Relaxed structures: P42/mnm MoO2(100) on R-3c InBO3(10-11)

4 cells of MoO2(100) on 2 of InBO3(10-11), with [010] along [1-210]; the film is strained by −1.4% and −1.5% in the plane and +1.6% along its normal. The learned potential PET-MAD placed the film on the substrate, for up to three pairs of terminations. DFT then relaxed up to 6 Å on each side of the interface, with the rest of the substrate held and the rest of the film rigid, and the same atoms of each slab alone.

The interface (18 B, 18 In, 20 Mo and 94 O atoms), relaxed in r2SCAN+rVV10:
150
Lattice="4.8395 0 0 0 10.667 0 0 0 46.08" pbc="T T F"
O 3.029 3.957 6.978
In 4.796 3.053 7.443
O 0.919 1.245 7.453
O 3.632 0.132 7.729
B 2.445 4.604 8.025
O 1.051 4.757 7.992
B 0.056 0.301 8.104
O 1.674 7.464 8.98
In 2.385 0.912 9.165
O 3.963 2.39 9.245
O 3.134 5.032 9.156
In 0.022 6.297 9.237
O 0.652 10.384 9.222
O 1.318 2.636 10.133
B 2.347 7.858 10.075
O 3.741 7.917 10.055
B 4.793 2.643 10.293
O 3.13 0.142 11.037
O 0.696 5.425 11.056
In 4.831 9.472 11.107
In 2.427 4.175 11.174
O 1.717 8.205 11.277
O 4.181 2.99 11.459
O 1.047 0.439 12.153
B 2.423 0.433 12.189
B 0.005 5.762 12.2
O 3.47 5.796 12.154
O 1.731 3.335 13.061
O 4.151 8.669 13.061
In 0 2.04 13.201
In 2.42 7.373 13.201
O 3.109 0.745 13.342
O 0.689 6.078 13.342
B 2.42 3.648 14.213
O 3.798 3.648 14.213
B 0 8.981 14.213
O 1.378 8.981 14.213
O 0.689 1.217 15.083
O 3.109 6.551 15.083
In 0 5.256 15.224
In 2.42 10.589 15.224
O 1.731 3.96 15.364
O 4.151 9.294 15.364
B 0 1.53 16.235
O 3.462 1.53 16.235
O 1.042 6.864 16.235
B 2.42 6.864 16.235
O 4.151 4.433 17.106
O 1.731 9.767 17.106
In 2.42 3.138 17.246
In 0 8.471 17.246
O 0.689 1.843 17.387
O 3.109 7.176 17.387
B 0 4.746 18.258
O 1.378 4.746 18.258
B 2.42 10.079 18.258
O 3.798 10.079 18.258
O 3.109 2.315 19.128
O 0.689 7.649 19.128
In 0 1.02 19.269
In 2.42 6.354 19.269
O 4.151 5.058 19.409
O 1.731 10.392 19.409
O 1.041 2.62 20.304
B 2.418 2.644 20.267
B 0.005 7.966 20.274
O 3.471 7.956 20.298
O 1.728 5.462 21.078
O 4.134 0.239 21.184
In 4.836 4.216 21.318
In 2.419 9.616 21.325
O 3.09 2.991 21.42
O 0.737 8.262 21.403
B 2.376 5.736 22.248
O 1.318 0.489 22.406
B 4.764 0.558 22.394
O 3.742 5.765 22.362
O 3.23 8.771 23.088
In 2.419 2.092 23.244
O 0.684 3.341 23.338
O 1.56 5.934 23.344
In 0.047 7.488 23.255
O 4.096 0.953 23.498
B 2.594 8.248 24.201
O 3.415 3.661 24.415
B 4.793 3.616 24.474
O 1.325 8.509 24.483
O 3.433 7.306 24.888
In 2.472 5.44 25.136
O 0.57 4.009 25.656
O 0.775 10.091 26.531
O 1.304 7.135 26.7
O 1.978 1.918 26.894
O 2.514 4.851 27.106
Mo 1.056 3.598 27.65
Mo 0.947 8.711 27.826
Mo 1.104 0.668 27.89
Mo 1.132 5.908 28.131
O 4.74 2.007 28.594
O 4.666 4.637 28.779
O 4.704 7.391 28.808
O 4.699 9.973 28.842
O 2.287 8.634 29.137
O 2.357 0.59 29.304
O 2.218 3.31 29.253
O 2.363 5.958 29.499
Mo 3.424 2.073 30.273
Mo 3.421 9.85 30.337
Mo 3.419 4.465 30.359
Mo 3.432 7.442 30.352
O 4.49 0.628 31.297
O 4.499 5.967 31.302
O 4.594 3.254 31.361
O 4.565 8.642 31.408
O 2.127 1.967 31.738
O 2.143 4.599 31.793
O 2.118 7.316 31.774
O 2.103 9.945 31.756
Mo 1.026 0.621 32.807
Mo 1.026 3.288 32.807
Mo 1.026 5.955 32.807
Mo 1.026 8.622 32.807
O 4.794 1.954 33.905
O 4.794 4.621 33.905
O 4.794 7.288 33.905
O 4.794 9.954 33.905
O 2.366 0.619 34.256
O 2.366 3.286 34.256
O 2.366 5.953 34.256
O 2.366 8.62 34.256
Mo 3.464 1.953 35.269
Mo 3.464 4.619 35.269
Mo 3.464 7.286 35.269
Mo 3.464 9.953 35.269
O 4.537 0.621 36.427
O 4.537 3.287 36.427
O 4.537 5.954 36.427
O 4.537 8.621 36.427
O 2.196 1.956 36.871
O 2.196 4.623 36.871
O 2.196 7.29 36.871
O 2.196 9.957 36.871
Mo 1.018 0.622 37.727
Mo 1.018 3.289 37.727
Mo 1.018 5.955 37.727
Mo 1.018 8.622 37.727
O 0.819 1.956 39.078
O 0.819 4.623 39.078
O 0.819 7.289 39.078
O 0.819 9.956 39.078

The strained slab of P42/mnm MoO2(100) alone (20 Mo and 40 O atoms), relaxed in r2SCAN+rVV10:
60
Lattice="4.8395 0 0 0 10.667 0 0 0 25.6" pbc="T T F"
O 1.362 2.042 6.619
O 1.354 4.767 6.615
O 1.362 7.375 6.619
O 1.355 10.101 6.615
Mo 1.014 3.406 7.917
Mo 1.014 8.74 7.917
Mo 1.05 0.736 7.996
Mo 1.05 6.07 7.996
O 4.583 2.077 8.64
O 4.58 4.732 8.639
O 4.583 7.411 8.639
O 4.58 10.066 8.639
O 2.362 0.737 9.327
O 2.244 3.404 9.274
O 2.362 6.07 9.327
O 2.244 8.738 9.275
Mo 3.454 2.193 10.359
Mo 3.453 4.614 10.36
Mo 3.454 7.527 10.359
Mo 3.453 9.948 10.36
O 4.547 0.737 11.293
O 4.547 6.071 11.293
O 4.638 3.403 11.367
O 4.638 8.737 11.367
O 2.178 2.084 11.783
O 2.178 4.722 11.783
O 2.178 7.417 11.783
O 2.178 10.056 11.783
Mo 1.065 0.737 12.825
Mo 1.065 3.403 12.825
Mo 1.065 6.07 12.825
Mo 1.065 8.737 12.825
O 4.833 2.069 13.923
O 4.833 4.736 13.923
O 4.833 7.403 13.923
O 4.833 10.069 13.923
O 2.406 0.735 14.274
O 2.406 3.401 14.274
O 2.406 6.068 14.274
O 2.406 8.735 14.274
Mo 3.504 2.068 15.287
Mo 3.504 4.734 15.287
Mo 3.504 7.401 15.287
Mo 3.504 10.068 15.287
O 4.577 0.736 16.445
O 4.577 3.402 16.445
O 4.577 6.069 16.445
O 4.577 8.736 16.445
O 2.236 2.072 16.888
O 2.236 4.738 16.888
O 2.236 7.405 16.888
O 2.236 10.072 16.888
Mo 1.057 0.737 17.745
Mo 1.057 3.404 17.745
Mo 1.057 6.071 17.745
Mo 1.057 8.737 17.745
O 0.859 2.071 19.095
O 0.859 4.738 19.095
O 0.859 7.404 19.095
O 0.859 10.071 19.095
